Relaxed structures: amorphous SiO2/HfO2 with an oxide layer of 75% Sr and 25% Na

Each slab has the added oxide between SiO2 below and HfO2 above. Learned potentials melted, quenched and relaxed it. DFT then relaxed only its middle, for up to 12 steps.

A slab (Hf24Na2O103Si24Sr6), relaxed in r2SCAN:
159
Lattice="10.5 0 0 0 10.5 0 0 0 28" pbc="T T F"
O 5.545 3.432 5.038
O 0.218 3.483 5.033
O 7.656 1.917 5.106
O 2.867 2.865 5.071
O 0.972 0.906 5.169
O 0.403 8.743 5.226
O 8.999 10.304 5.226
O 10.279 6.094 5.343
O 8.203 4.44 5.442
Si 1.363 2.436 5.56
Si 7.058 3.302 5.654
Si 0.024 10.211 5.748
Si 9.795 4.607 5.793
O 2.228 7.192 5.756
Si 4.264 2.882 5.917
Si 7.805 0.562 5.971
Si 0.621 7.326 5.966
O 6.435 10.212 5.967
O 4.045 9.175 6.216
O 4.459 1.349 6.446
Si 5.028 10.358 6.749
Si 3.308 7.849 6.765
O 4.31 6.599 7.055
O 1.403 2.57 7.181
O 6.815 3.069 7.225
O 4.238 3.925 7.174
O 10.083 4.404 7.405
O 0.079 10.281 7.385
O 8.265 0.832 7.516
O 2.075 5.135 7.586
O 0.199 7.421 7.551
Si 3.682 5.298 7.808
Si 1.043 3.939 7.981
O 2.537 8.238 8.153
O 5.268 10.115 8.328
Si 9.358 0.05 8.437
Si 6.894 3.246 8.82
Si 1.15 7.691 8.911
O 6.296 7.475 9.034
O 8.584 9.182 8.957
O 6.308 4.742 9.081
O 4.033 5.691 9.332
O 6.208 1.923 9.445
Na 2.245 0.201 9.488
O 8.368 3.388 9.48
O 1.134 3.709 9.539
O 10.052 0.902 9.644
Si 5.598 6.095 9.606
Si 5.527 0.442 9.726
O 1.238 6.328 9.789
Si 7.329 8.534 9.827
O 0.855 8.779 10.117
O 6.572 9.853 10.43
O 4.158 0.659 10.458
Si 0.996 4.963 10.593
Si 8.742 3.765 11.01
O 7.905 7.517 10.977
O 9.981 4.811 11.109
O 5.657 6.202 11.216
Si 10.258 1.248 11.257
O 1.17 1.979 11.651
O 9.091 2.313 11.68
O 7.644 4.732 11.717
O 1.978 4.609 11.805
Si 7.165 6.35 11.877
Si 0.639 8.819 11.864
O 10.296 10.299 12.002
O 2.112 9.117 12.537
O 10.435 7.622 12.585
Si 1.65 3.237 12.732
Sr 4.186 0.825 12.814
O 6.073 2.196 13.117
Sr 4.959 4.392 13.065
O 3.051 2.864 13.365
O 7.074 6.573 13.408
O 4.553 9.052 13.56
O 0.487 3.464 13.778
Sr 9.43 5.514 14.019
Si 3.02 8.893 13.968
Sr 6.706 8.675 14.726
O 2.682 7.527 14.782
Sr 0.346 1.163 14.865
O 2.532 10.181 14.893
Hf 6.595 2.352 14.979
O 8.228 3.544 15.006
O 5.292 3.754 15.206
Na 0.365 8.143 15.177
O 7.579 0.487 15.291
O 8.733 7.293 15.443
Sr 3.278 3.733 16.435
O 4.643 1.463 16.613
O 1.866 1.703 16.634
O 4.791 5.958 16.61
Hf 3.375 7.328 16.745
O 4.652 9.021 16.723
O 10.029 9.692 16.654
O 9.742 1.945 16.849
O 9.928 5.311 16.775
Hf 3.092 0.125 17.037
Hf 8.656 3.707 16.958
O 7.462 8.875 17.099
Hf 8.301 0.296 17.155
O 7.171 2.34 17.275
O 2.044 5.973 17.281
Hf 8.418 6.992 17.307
O 2.032 8.767 17.309
O 7.369 5.191 17.457
Hf 5.555 1.825 18.371
Hf 0.641 1.977 18.372
Hf 0.617 5.283 18.423
Hf 5.611 5.633 18.375
Hf 5.829 8.963 18.417
Hf 0.432 9.244 18.391
O 1.715 3.644 18.51
O 6.851 0.237 18.625
O 1.719 0.298 18.693
O 4.764 3.74 18.718
O 9.957 7.296 18.688
O 4.317 0.179 18.846
O 6.874 7.224 18.764
O 4.299 7.292 18.828
O 9.614 0.297 18.915
O 9.636 3.708 18.861
O 0.307 2 20.522
O 5.556 1.999 20.52
O 0.309 5.501 20.523
O 5.559 5.501 20.522
O 0.308 8.999 20.521
O 5.558 8.999 20.522
O 3.029 1.998 20.716
O 8.28 1.997 20.715
O 3.029 5.496 20.717
O 8.28 5.497 20.717
O 3.03 8.995 20.717
O 8.279 8.997 20.717
Hf 4.143 0.247 21.004
Hf 9.393 0.247 21.004
Hf 4.143 3.746 21.005
Hf 9.395 3.746 21.005
Hf 4.144 7.247 21.006
Hf 9.394 7.248 21.005
Hf 1.557 1.995 22.105
Hf 6.807 1.995 22.105
Hf 1.558 5.495 22.108
Hf 6.808 5.495 22.107
Hf 1.558 8.994 22.107
Hf 6.808 8.995 22.105
O 0.262 0.249 22.479
O 2.703 0.245 22.528
O 7.953 0.245 22.528
O 5.511 0.25 22.478
O 0.261 3.749 22.479
O 2.704 3.745 22.531
O 5.512 3.749 22.477
O 7.953 3.745 22.53
O 2.702 7.243 22.53
O 5.511 7.249 22.481
O 7.952 7.245 22.529
O 0.261 7.251 22.481

A slab (Hf24Na2O103Si24Sr6), relaxed in r2SCAN:
159
Lattice="10.5 0 0 0 10.5 0 0 0 29" pbc="T T F"
O 1.528 5.65 5.33
O 10.086 7.745 5.429
O 2.357 2.89 5.531
O 7.409 8.107 5.518
O 4.692 8.739 5.471
O 2.846 0.21 5.579
O 0.362 1.265 5.605
O 2.122 8.178 5.95
O 3.949 4.829 5.955
Si 0.961 7.053 6.011
O 8.904 10.155 5.999
Si 1.901 1.433 6.093
Si 2.369 4.428 6.085
O 8.444 2.309 6.231
O 6.804 4.389 6.244
Si 8.849 8.543 6.151
Si 3.306 9.261 6.177
Si 5.981 8.136 6.281
Si 9.491 1.085 6.451
Si 5.364 5.053 6.725
O 5.612 6.641 6.764
Si 8.04 3.655 7.054
O 9.398 4.539 7.306
O 1.598 4.3 7.54
O 0.579 6.617 7.529
O 6.166 9.104 7.589
O 1.927 1.31 7.726
O 8.875 8.168 7.725
O 3.611 9.394 7.777
O 9.86 1.13 8.038
Si 0.256 5.11 8.044
O 5.057 4.369 8.156
O 7.438 3.297 8.531
Si 4.966 9.235 8.668
Si 0.757 1.27 8.842
Na 7.962 10.025 8.877
Si 6.05 3.731 9.274
O 5.295 0.055 9.474
O 0.97 2.671 9.643
O 0.063 5.059 9.645
O 5.032 2.554 9.702
O 0.811 10.47 9.733
O 4.849 8.108 9.825
Sr 10.321 8.289 9.758
Si 5.504 1.247 10.476
Si 0.971 4.002 10.514
O 7.125 1.317 10.65
O 6.377 4.382 10.737
O 2.366 4.832 10.79
O 8.246 9.013 10.885
Si 4.617 8.203 11.449
O 1.043 7.085 11.575
O 4.587 1.259 11.801
Si 2.303 6.169 11.811
O 3.808 6.83 11.814
O 3.55 9.404 11.818
O 9.607 1.282 11.87
Na 4.07 3.629 11.906
Si 7.988 1.332 12.028
O 0.505 3.483 11.985
O 1.908 1.158 12.088
O 8.544 5.145 12.133
Si 7.2 4.375 12.186
O 6.007 8.43 12.281
Si 7.647 8.966 12.355
Si 3.337 0.398 12.462
Si 0.499 1.923 12.496
O 7.535 2.771 12.717
O 7.494 0.084 12.921
O 6.123 4.916 13.292
O 2.115 5.387 13.253
Sr 9.92 6.253 13.549
O 8.606 8.293 13.468
O 3.458 0.365 14.036
O 0.347 1.85 14.096
O 4.144 3.489 14.194
Si 5.079 4.717 14.543
Sr 0.051 9.715 14.54
Si 2.485 6.002 14.726
O 4.155 6.117 14.749
O 1.794 7.456 14.789
Sr 8.636 2.622 15.072
Sr 3.715 8.825 15.232
Sr 2.568 2.258 15.415
O 9.038 4.912 15.747
O 8.982 0.342 15.92
O 1.976 4.985 15.865
O 5.888 4.567 15.958
O 1.838 10.175 16.189
O 4.403 8.991 17.55
O 3.64 3.844 17.637
Hf 9.193 5.365 17.564
O 3.749 6.434 17.727
O 0.331 6.617 17.698
Hf 8.919 0.219 17.795
O 0.248 1.426 17.784
O 7.085 1.364 17.774
O 0.303 4.066 17.781
Hf 5.337 5.176 17.762
O 7.212 6.206 17.846
O 3.715 1.055 17.92
Hf 2.017 5.159 17.938
Hf 1.77 0.031 18.054
O 7.449 9.277 18.185
Hf 5.579 10.382 18.345
O 10.347 9.405 18.374
O 8.676 3.849 18.946
O 5.62 3.75 19.162
Hf 3.849 7.838 19.231
Hf 3.698 2.59 19.264
Hf 0.23 2.727 19.298
Hf 7.136 7.629 19.315
Hf 0.414 7.762 19.326
O 2.165 8.963 19.273
Hf 7.237 2.571 19.387
O 2.019 3.793 19.538
O 2.04 6.485 19.737
O 5.453 6.461 19.731
O 9.021 6.869 19.734
O 1.924 1.327 19.797
O 8.974 1.326 19.768
O 5.49 9.019 19.8
O 5.466 1.281 19.851
O 0.236 2.463 21.445
O 3.737 2.462 21.447
O 7.239 2.464 21.446
O 0.239 7.711 21.444
O 3.738 7.712 21.441
O 7.238 7.714 21.444
O 0.242 5.186 21.64
O 3.74 5.185 21.641
O 7.24 5.187 21.639
O 0.244 10.437 21.642
O 3.74 10.435 21.642
O 7.24 10.437 21.64
Hf 1.993 1.05 21.931
Hf 5.49 1.051 21.931
Hf 8.992 1.05 21.929
Hf 1.991 6.3 21.928
Hf 5.49 6.301 21.927
Hf 8.991 6.3 21.926
Hf 0.241 3.714 23.029
Hf 3.74 3.715 23.031
Hf 7.241 3.715 23.029
Hf 0.241 8.964 23.028
Hf 3.74 8.963 23.028
Hf 7.239 8.964 23.028
O 1.988 2.422 23.401
O 5.49 2.422 23.401
O 8.991 2.418 23.401
O 1.992 7.671 23.398
O 5.489 7.671 23.398
O 8.989 7.668 23.398
O 1.991 4.863 23.458
O 5.491 4.862 23.455
O 8.991 4.86 23.452
O 1.991 10.112 23.46
O 5.49 10.112 23.456
O 8.991 10.108 23.452

A slab (Hf24Na2O103Si24Sr6), relaxed in r2SCAN:
159
Lattice="10.5 0 0 0 10.5 0 0 0 29" pbc="T T F"
O 2.196 9.582 5.284
O 3.457 1.497 5.423
O 4.907 9.695 5.443
O 2.229 6.995 5.569
O 3.56 4.339 5.666
O 10.252 8.343 5.8
Si 3.481 10.419 5.854
Si 1.383 8.343 6.003
O 7.583 8.795 6.054
Si 2.72 5.62 6.333
Si 3.714 2.834 6.353
Si 6.082 9.27 6.519
O 9.355 0.16 6.639
O 10.402 2.577 6.564
O 1.267 4.969 6.654
Si 9.071 9.065 6.71
O 5.261 2.635 6.874
O 6.335 0.138 7.334
Si 0.986 3.529 7.328
Si 9.438 1.567 7.42
O 5.471 8.047 7.383
O 2.467 2.821 7.45
O 3.37 10.364 7.495
O 7.912 2.169 7.573
O 3.667 6.087 7.579
O 1.453 8.596 7.609
Si 6.341 1.71 7.69
O 9.073 8.654 8.299
Si 4.519 7.212 8.392
Si 2.511 9.425 8.513
O 0.241 3.894 8.701
O 10.253 1.353 8.814
O 9.43 6.233 9.04
O 3.45 8.221 9.103
O 5.818 1.81 9.21
O 5.592 6.137 9.258
Si 9.601 7.743 9.546
Si 9.757 4.821 9.648
O 2.012 10.327 9.753
O 8.116 4.516 9.907
Si 6.627 5.241 10.242
O 0.594 7.774 10.2
Si 9.661 1.506 10.372
O 8.098 1.905 10.399
Si 6.522 2.219 10.6
Na 3.383 4.102 10.728
O 8.561 8.037 10.729
O 5.961 3.8 10.788
O 0.119 5.26 10.933
O 10.411 2.744 11.116
O 2.633 6.166 11.201
Si 2.482 0.209 11.267
O 9.91 0.213 11.312
Si 1.107 6.59 11.286
O 6.27 9.036 11.351
O 3.992 10.243 11.437
O 2.306 1.841 11.505
O 6.803 6.257 11.502
O 6.038 1.272 11.809
Si 7.33 7.842 11.755
Si 5.462 10.241 12.128
Si 1.063 2.63 12.315
O 1.612 9.973 12.452
Na 9.43 4.987 12.726
Si 0.082 0.038 12.825
O 0.669 6.918 12.788
O 1.401 3.954 13.075
O 7.703 7.792 13.295
O 0.427 1.557 13.373
O 5.416 9.958 13.698
Sr 2.852 6.106 13.797
O 9.775 9.76 13.908
O 3.968 4.238 14.626
O 6.371 3.378 14.68
O 8.812 4.265 14.722
Sr 6.437 6.076 14.666
Sr 9.944 7.534 14.674
Sr 7.451 9.755 15.024
Sr 3.547 9.712 15.177
Si 4.868 3.173 15.361
Si 7.821 3.225 15.447
O 4.444 7.333 15.448
O 4.364 1.621 15.537
Sr 0.688 3.953 15.507
O 8.225 1.662 15.601
O 1.331 6.295 15.788
O 7.93 7.455 15.847
O 5.107 3.483 16.971
O 7.597 3.591 17.057
O 6.323 5.944 17.297
O 2.697 0.323 17.352
O 9.957 8.233 17.406
O 6.113 8.689 17.384
O 9.952 0.407 17.474
O 2.542 2.928 17.472
O 10.098 2.923 17.497
O 9.728 5.704 17.465
Hf 4.697 7.207 17.45
O 2.761 8.08 17.464
O 6.312 0.938 17.628
Hf 4.367 1.64 17.687
Hf 8.283 1.634 17.742
Hf 0.989 6.909 17.65
Hf 8.123 6.94 17.723
Hf 1.075 1.532 18.039
Hf 6.261 4.325 18.602
O 4.254 5.497 18.626
O 1.211 5.333 18.894
Hf 9.702 4.298 18.977
Hf 2.81 9.426 19.027
Hf 9.836 9.495 19.014
Hf 6.263 9.774 19.046
Hf 2.84 4.176 19.065
O 4.437 0.22 19.207
O 8.13 0.156 19.194
O 7.927 5.376 19.18
O 1.101 0.112 19.423
O 4.595 2.933 19.388
O 8.115 2.86 19.405
O 4.563 8.185 19.416
O 8.08 8.171 19.378
O 1.061 8.097 19.46
O 1.059 2.859 19.566
O 2.812 4.041 21.125
O 6.315 4.043 21.124
O 9.813 4.042 21.123
O 2.81 9.289 21.105
O 6.312 9.29 21.107
O 9.813 9.29 21.105
O 2.817 1.516 21.314
O 6.316 1.519 21.315
O 9.815 1.519 21.314
O 2.814 6.764 21.308
O 6.314 6.764 21.307
O 9.813 6.764 21.306
Hf 1.066 2.633 21.61
Hf 4.565 2.633 21.611
Hf 8.065 2.635 21.61
Hf 1.064 7.881 21.59
Hf 4.565 7.881 21.59
Hf 8.065 7.88 21.59
Hf 2.815 0.042 22.693
Hf 6.316 0.044 22.694
Hf 9.815 0.044 22.693
Hf 2.814 5.301 22.704
Hf 6.314 5.301 22.704
Hf 9.814 5.3 22.703
O 1.066 1.194 23.13
O 4.567 1.193 23.132
O 8.065 1.193 23.132
O 1.062 4.008 23.079
O 4.564 4.009 23.078
O 8.063 4.008 23.079
O 8.064 6.45 23.125
O 1.063 6.45 23.123
O 4.564 6.451 23.125
O 1.065 9.256 23.058
O 4.563 9.255 23.057
O 8.067 9.253 23.058

A slab (Hf24Na2O103Si24Sr6), relaxed in r2SCAN:
159
Lattice="10.5 0 0 0 10.5 0 0 0 29" pbc="T T F"
O 2.8 1.732 5.364
O 3.78 4.45 5.457
O 2.109 9.531 5.597
O 5.702 6.305 5.712
O 2.849 6.98 5.789
Si 3.501 2.99 6.146
Si 4.111 5.93 6.108
O 8.087 7.658 6.183
Si 2.239 0.499 6.295
Si 1.842 8.138 6.438
O 0.204 7.961 6.495
O 4.866 2.257 6.637
O 8.111 5.045 6.585
Si 7.133 6.383 6.585
O 0.777 1.049 6.722
O 9.102 10.183 6.7
O 8.94 2.442 7.01
Si 9.228 8.556 6.952
Si 9.775 1.052 7.309
O 2.535 3.349 7.411
O 3.264 0.193 7.576
Si 8.142 3.76 7.61
O 4.159 5.885 7.732
O 6.579 3.515 7.888
O 2.259 8.384 8.007
Si 5.511 2.351 8.111
O 6.653 6.576 8.127
O 4.837 8.443 8.141
O 8.918 8.432 8.543
Si 3.508 9.333 8.47
Si 5.133 6.892 8.575
O 6.283 1.079 8.757
O 9.939 0.973 8.929
Si 2.794 3.078 8.98
O 8.663 4.085 9.121
O 4.367 2.756 9.18
O 1.853 1.834 9.459
O 2.38 4.287 9.97
O 3.368 9.5 10.031
Si 0.393 1.545 10.122
Si 8.614 8.706 10.087
O 5.013 6.839 10.217
Si 6.923 0.91 10.26
O 7.952 10.17 10.308
Si 8.716 3.493 10.617
O 7.521 7.636 10.59
O 7.622 2.287 10.714
O 10.209 2.877 10.722
O 9.997 8.553 10.931
Sr 2.476 7.481 11.06
O 0.464 0.417 11.249
O 5.766 0.585 11.364
Si 6.161 7.289 11.356
Na 2.994 0.578 11.56
Si 2.125 3.967 11.565
O 8.504 4.646 11.681
O 1.897 2.516 12.129
O 1.167 5.256 12.086
Si 0.187 9.54 12.058
O 5.655 8.573 12.24
O 6.358 6.04 12.339
O 3.4 4.589 12.416
O 1.571 9.028 12.62
Si 5.793 10.147 12.693
Si 7.842 5.428 12.967
O 9.639 9.741 13.267
Si 2.246 5.433 13.37
O 8.656 6.656 13.531
O 2.957 6.839 13.496
O 4.448 0.003 13.552
O 7.152 10.381 13.562
O 9.098 1.822 13.844
O 7.3 4.372 14.029
Si 8.718 0.302 14.053
Sr 4.969 4.821 14.19
Sr 0.974 2.348 14.47
O 1.731 4.623 14.621
O 4.747 2.455 14.675
Si 4.288 0.963 14.978
Na 10.476 6.221 14.995
Sr 2.707 8.597 15.061
Sr 7.438 7.967 15.305
O 2.719 0.687 15.45
Sr 7.175 2.484 15.35
O 8.768 0.007 15.643
O 5.417 0.235 15.894
O 5.651 6.322 15.909
O 1.806 6.899 16.401
O 9.014 6.765 16.456
O 0.357 1.751 17.25
O 7.33 4.199 17.486
O 3.791 4.3 17.486
O 7.287 1.508 17.588
Hf 5.547 5.483 17.637
O 3.625 9.525 17.575
O 7.355 9.465 17.618
O 0.395 9.684 17.558
Hf 9.131 0.41 17.683
Hf 2.095 0.578 17.74
O 3.907 1.571 17.699
O 0.283 4.704 17.74
Hf 2.213 5.701 17.809
Hf 5.578 0.317 17.92
Hf 8.86 5.643 17.947
O 4.13 6.702 18.363
O 6.961 6.614 18.53
Hf 3.846 3.026 19.148
Hf 0.319 3.121 19.069
O 9.16 1.88 19.167
Hf 7.317 2.928 19.161
O 1.839 7.194 19.19
O 9.306 7.207 19.2
Hf 7.504 8.348 19.219
Hf 3.615 8.385 19.186
Hf 0.343 8.492 19.181
O 1.994 1.917 19.25
O 5.616 1.752 19.454
O 5.54 9.355 19.532
O 5.566 4.315 19.572
O 2.127 4.388 19.622
O 9.1 9.749 19.567
O 2.039 9.767 19.62
O 9.001 4.335 19.667
O 0.316 3.247 21.287
O 3.816 3.246 21.283
O 7.316 3.245 21.285
O 0.315 8.497 21.283
O 3.817 8.495 21.284
O 7.316 8.496 21.285
O 0.316 0.523 21.481
O 3.817 0.522 21.48
O 7.317 0.523 21.481
O 0.318 5.775 21.477
O 3.817 5.773 21.481
O 7.318 5.772 21.481
Hf 2.066 4.661 21.769
Hf 5.566 4.66 21.769
Hf 9.067 4.66 21.768
Hf 2.065 9.91 21.766
Hf 5.567 9.91 21.768
Hf 9.065 9.911 21.768
Hf 0.317 1.996 22.869
Hf 3.817 1.996 22.867
Hf 7.316 1.997 22.869
Hf 0.317 7.245 22.867
Hf 3.817 7.246 22.868
Hf 7.318 7.245 22.868
O 2.07 3.291 23.241
O 5.563 3.291 23.242
O 9.063 3.292 23.243
O 2.065 8.541 23.239
O 5.566 8.54 23.241
O 9.065 8.54 23.241
O 2.066 0.85 23.291
O 5.566 0.85 23.293
O 9.067 0.852 23.294
O 2.065 6.1 23.293
O 5.567 6.1 23.293
O 9.069 6.1 23.294

A slab (Hf24Na2O103Si24Sr6), relaxed in r2SCAN:
159
Lattice="10.5 0 0 0 10.5 0 0 0 29" pbc="T T F"
O 2.996 5.014 5.121
O 5.366 3.873 5.522
O 5.246 6.572 5.462
Si 4.455 5.193 5.824
O 0.257 4.085 6.085
O 7.318 8.254 6.056
Si 1.819 4.564 6.188
O 7.016 1.911 6.261
O 10.146 8.079 6.41
Si 5.887 7.631 6.546
O 3.101 0.407 6.642
O 2.465 3.141 6.71
Si 5.922 2.995 6.782
O 4.772 8.794 6.799
O 1.563 6.036 6.852
Si 8.675 8.676 6.894
O 8.685 10.321 6.943
O 2.119 8.527 7.228
Si 8.118 1.306 7.294
Si 0.922 7.451 7.291
Si 3.167 1.871 7.39
O 9.255 2.443 7.405
Si 3.418 9.474 7.375
O 4.739 2.2 7.538
Si 10.026 3.853 7.539
O 4.248 5.209 7.482
O 6.521 4.073 7.873
O 9.201 5.213 7.939
O 6.17 6.789 7.92
O 8.483 7.932 8.32
Si 5.619 5.339 8.392
O 7.323 1.287 8.709
O 0.644 3.569 8.693
O 2.486 1.594 8.845
Si 9.276 6.598 8.838
O 0.328 7.123 8.784
O 3.622 9.763 8.978
Si 2.739 0.35 9.838
O 5.286 5.012 9.913
O 9.441 1.262 10.075
O 2.812 4.206 10.135
Si 7.868 1.588 10.19
Si 1.255 3.757 10.193
O 1.253 10.398 10.277
O 8.89 6.288 10.382
O 7.505 3.118 10.623
O 0.62 5.053 10.934
Si 4.15 4.519 10.978
Si 0.222 0.957 11.05
O 1.02 2.413 11.078
O 3.583 0.679 11.187
O 7.188 0.646 11.334
O 6.25 7.566 11.515
Si 9.779 5.606 11.604
O 4.477 3.126 11.774
O 4.21 5.764 12.022
Si 7.586 3.776 12.108
Sr 8.459 8.869 12.197
O 9.088 4.317 12.286
O 10.229 0.267 12.37
Si 3.924 1.736 12.446
Si 5.732 6.372 12.439
O 6.632 5 12.477
Sr 4.438 8.96 12.55
O 9.92 6.772 12.695
Si 6.881 1.025 12.946
O 5.25 0.925 13.046
O 7.361 2.578 13.191
O 2.893 1.748 13.626
O 7.546 10.414 13.805
O 5.511 7.067 13.871
Na 1.231 10.497 13.946
O 2.894 8.926 14.256
Si 9.789 6.929 14.402
O 8.382 7.777 14.502
O 0.509 7.961 14.676
O 9.697 5.551 15.153
Si 2.118 7.855 15.231
O 2.525 6.314 15.331
Hf 6.659 7.457 15.58
Sr 4.101 0.408 15.708
Sr 7.978 3.833 15.711
Sr 3.966 4.343 15.706
Na 8.245 10.288 15.941
O 5.879 9.191 16.022
O 5.736 2.36 16.078
O 6.157 5.597 16.063
O 2.035 8.543 16.698
Sr 0.747 5.674 17.258
O 2.166 3.631 17.508
O 7.359 7.508 17.54
O 9.853 3.611 17.624
O 10.002 0.503 17.721
O 2.064 0.638 17.697
O 7.257 0.486 17.798
O 10.081 7.798 17.757
O 4.75 0.436 17.941
O 7.252 3.988 17.901
O 4.83 7.467 17.925
O 4.745 4.109 17.951
Hf 6.037 2.236 18.099
Hf 0.791 9.388 18.09
Hf 0.838 2.243 18.191
Hf 6.079 5.722 18.217
Hf 6.066 9.26 18.188
O 2.381 5.873 19.092
Hf 3.307 4.045 19.333
Hf 8.741 3.997 19.347
Hf 8.833 7.468 19.313
Hf 3.377 0.538 19.402
Hf 8.648 0.507 19.358
Hf 3.502 7.462 19.433
O 2.312 9.156 19.408
O 7.563 5.832 19.542
O 7.593 9.176 19.53
O 7.56 2.227 19.588
O 2.216 2.277 19.7
O 10.03 5.707 19.747
O 4.749 2.239 19.769
O 10.079 2.23 19.827
O 10.116 9.332 19.833
O 4.81 5.751 19.886
O 4.826 9.273 19.851
O 3.658 0.513 21.491
O 8.909 0.514 21.48
O 3.659 3.992 21.489
O 8.91 3.991 21.481
O 3.671 7.502 21.486
O 8.922 7.502 21.477
O 0.939 0.504 21.687
O 6.187 0.504 21.686
O 0.939 3.997 21.687
O 6.188 3.997 21.686
O 0.95 7.5 21.677
O 6.198 7.501 21.674
Hf 10.322 2.25 21.97
Hf 5.071 2.251 21.977
Hf 5.083 5.75 21.968
Hf 10.335 5.748 21.963
Hf 5.082 9.252 21.97
Hf 10.335 9.251 21.962
Hf 2.413 0.502 23.078
Hf 7.666 0.503 23.069
Hf 2.414 3.997 23.077
Hf 7.666 3.997 23.07
Hf 2.421 7.499 23.07
Hf 7.672 7.5 23.062
O 8.959 2.252 23.449
O 3.717 5.75 23.441
O 8.967 5.749 23.432
O 3.716 9.253 23.442
O 8.968 9.254 23.431
O 1.265 2.25 23.5
O 3.709 2.253 23.459
O 6.518 2.252 23.498
O 1.276 5.753 23.494
O 6.527 5.755 23.49
O 1.275 9.247 23.493
O 6.528 9.248 23.492

A slab (Hf24Na2O103Si24Sr6), relaxed in r2SCAN:
159
Lattice="10.5 0 0 0 10.5 0 0 0 29" pbc="T T F"
O 10.183 8.895 5.173
O 0.717 1.18 5.397
O 9.416 6.224 5.445
O 10.373 3.712 5.522
O 7.665 4.291 5.794
O 4.187 0.811 5.891
O 5.076 3.48 5.936
Si 9.2 7.764 5.939
Si 0.645 10.102 5.869
O 7.568 8.087 5.993
O 2.205 9.547 6.024
O 2.51 2.918 6.073
Si 9.216 4.729 6.098
Si 0.905 2.618 6.199
O 4.89 8.663 6.346
Si 3.995 2.358 6.465
Si 6.223 4.49 6.542
O 5.842 6.102 6.504
Si 3.746 9.859 6.565
Si 6.169 7.696 6.802
O 10.27 10.38 7.202
O 9.73 7.758 7.474
O 9.373 4.705 7.728
O 0.59 2.769 7.819
O 4.166 2.169 8.086
O 6.368 3.982 8.07
Si 9.988 9.17 8.216
O 3.679 10.112 8.185
O 6.127 0.39 8.367
O 6.428 7.874 8.426
Si 10.389 3.931 8.741
Si 4.596 0.791 8.848
O 0.977 9.071 8.836
O 8.571 9.499 8.893
Si 7.507 0.179 9.246
O 8.327 1.546 9.185
O 1 4.986 9.256
Si 6.294 4.297 9.638
O 7.058 5.704 9.858
Si 6.71 7.267 9.912
O 9.639 3.494 10.065
O 4.76 4.45 10.137
O 4.284 0.997 10.408
Si 1.093 8.691 10.42
Si 8.484 2.457 10.534
O 7.042 3.244 10.604
O 1.495 7.153 10.598
Si 1.179 5.573 10.753
O 8.004 7.805 10.751
O 7.353 10.267 10.831
O 5.454 7.482 10.925
O 10.138 9.204 11.002
O 2.229 9.434 11.301
O 2.428 4.747 11.411
Si 8.495 9.234 11.437
Si 3.987 4.37 11.556
Si 3.464 1.495 11.768
O 1.906 1.754 11.767
O 0.011 5.402 11.803
O 9.001 1.825 11.869
O 4.2 2.91 12.22
Na 0.221 0.431 12.357
Si 5.19 7.043 12.48
O 4.523 5.541 12.55
Sr 8.736 6.543 12.779
Si 2.971 9.361 12.751
O 3.821 0.257 12.854
Sr 0.19 3.255 12.89
O 3.984 8.066 12.964
O 8.622 9.145 13.008
O 6.399 6.929 13.502
O 1.974 9.182 13.998
O 10.129 1.372 14.509
O 10.358 7.165 14.518
O 9.101 4.847 14.666
Sr 2.513 6.606 14.67
Sr 9.988 9.462 15.028
O 1.561 3.067 15.203
Sr 6.455 5.326 15.428
O 4.103 4.786 15.51
Si 9.812 6.013 15.521
Si 0.524 1.875 15.717
Sr 3.58 9.957 15.826
O 1.415 0.594 16.271
O 4.223 1.745 16.34
Hf 3.135 3.408 16.376
O 0.711 5.778 16.392
O 8.578 6.625 16.47
O 4.009 7.496 16.517
O 10.37 2.292 17.154
Na 8.07 1.505 17.865
O 5.922 3.066 17.908
O 6.089 0.097 18.09
O 2.791 4.927 18.056
O 6.241 5.778 18.116
O 9.86 10.309 18.11
Hf 4.238 6.603 18.218
O 2.884 10.324 18.237
Hf 1.061 1 18.319
Hf 4.685 1.531 18.346
O 2.741 2.43 18.272
O 9.675 4.935 18.401
Hf 0.941 6.08 18.372
Hf 8.223 6.461 18.465
O 10.09 7.504 18.833
O 2.355 7.488 18.85
O 7.724 8.261 19.168
O 4.754 8.187 19.386
Hf 6.2 4.094 19.588
O 0.795 2.58 19.735
O 7.926 2.924 19.68
Hf 9.565 9.285 19.707
Hf 6.267 9.552 19.724
Hf 2.941 9.176 19.812
Hf 2.752 3.753 19.871
O 4.565 2.851 19.996
Hf 9.649 3.725 19.991
O 4.383 5.342 20.112
O 1.015 10.152 20.122
O 8.017 0.029 20.239
O 4.484 0.127 20.212
O 1.079 5.156 20.203
O 7.922 5.417 20.21
O 2.73 1.874 21.802
O 6.229 1.871 21.803
O 9.736 1.876 21.804
O 2.728 7.123 21.801
O 6.233 7.12 21.799
O 9.74 7.125 21.802
O 2.727 4.596 21.999
O 6.229 4.593 21.996
O 9.73 4.596 21.996
O 2.731 9.846 22.002
O 6.23 9.843 21.996
O 9.732 9.846 22.001
Hf 0.981 0.461 22.289
Hf 4.479 0.459 22.288
Hf 7.979 0.458 22.288
Hf 0.979 5.713 22.285
Hf 4.477 5.708 22.281
Hf 7.979 5.708 22.283
Hf 2.726 3.123 23.388
Hf 6.227 3.122 23.387
Hf 9.73 3.125 23.388
Hf 2.73 8.372 23.388
Hf 6.23 8.37 23.386
Hf 9.733 8.374 23.39
O 0.98 1.831 23.761
O 4.478 1.826 23.761
O 7.976 1.827 23.759
O 0.976 4.274 23.814
O 4.478 4.268 23.809
O 7.978 4.269 23.81
O 0.98 7.079 23.762
O 4.481 7.075 23.755
O 7.981 7.077 23.755
O 0.982 9.522 23.818
O 4.482 9.516 23.813
O 7.978 9.518 23.814
